Relaxed point defects in PmCeN2 (R-3m)

Each is one defect in a periodic cell, named by the atoms that it adds and removes. Nearby atoms may have rearranged, and its site needn't be the most stable one. Unless it was free, the lattice is the bulk crystal's, which may come from another functional.

O in place of one N atom (Ce14N27OPm14, net moment 0.2 μB), relaxed in r2SCAN:
56
Lattice="7.1848 6.2222 0 1.7962 -9.3333 0 -1.7962 7.2592 -11.7434" pbc="T T T"
N 1.794 -1.039 -10.224
N 0.002 2.052 -10.219
N 3.609 2.087 -10.219
N 1.777 5.194 -10.218
N 5.392 5.183 -10.224
N 3.593 8.297 -10.23
N 5.389 11.41 -10.224
Ce 0.001 0.023 -8.824
Ce 3.592 -0.004 -8.808
Ce 1.796 3.111 -8.805
Ce 5.368 3.1 -8.824
Ce 0.019 6.21 -8.824
Ce 3.596 6.224 -8.808
Ce 5.385 9.335 -8.808
N 3.579 -2.072 -7.385
N 1.789 1.026 -7.385
N 5.397 1.048 -7.386
N 3.605 4.147 -7.386
N -0.006 4.16 -7.385
N 5.394 7.247 -7.386
O 7.184 4.148 -7.319
Pm 1.814 -1.027 -5.855
Pm 5.389 -1.037 -5.874
Pm 0.001 2.074 -5.872
Pm 3.592 2.075 -5.872
Pm 7.184 2.054 -5.854
Pm 1.796 5.184 -5.872
Pm 5.371 5.196 -5.855
N 1.791 -3.107 -4.373
N 0 -0.006 -4.373
N 3.573 -0.014 -4.379
N 7.183 0.024 -4.378
N 1.796 3.111 -4.359
N 5.394 3.114 -4.373
N 3.614 6.212 -4.379
Ce 1.798 -5.185 -2.934
Ce 3.593 -2.076 -2.935
Ce 7.185 -2.072 -2.935
Ce 1.795 1.038 -2.935
Ce 5.386 1.036 -2.936
Ce 3.592 4.147 -2.934
Ce 7.185 4.148 -2.934
N 1.799 -7.258 -1.514
N 3.593 -4.149 -1.509
N 1.797 -1.042 -1.513
N 5.388 -1.037 -1.514
N 3.591 2.074 -1.513
N 7.183 2.074 -1.512
N 5.387 5.189 -1.513
Pm 3.596 -6.222 -0.002
Pm 1.795 -3.114 -0.003
Pm 5.387 -3.109 -0.003
Pm 0 0 -0.003
Pm 3.593 0.001 -0.004
Pm 7.183 0 -0.004
Pm 5.389 3.11 -0.004
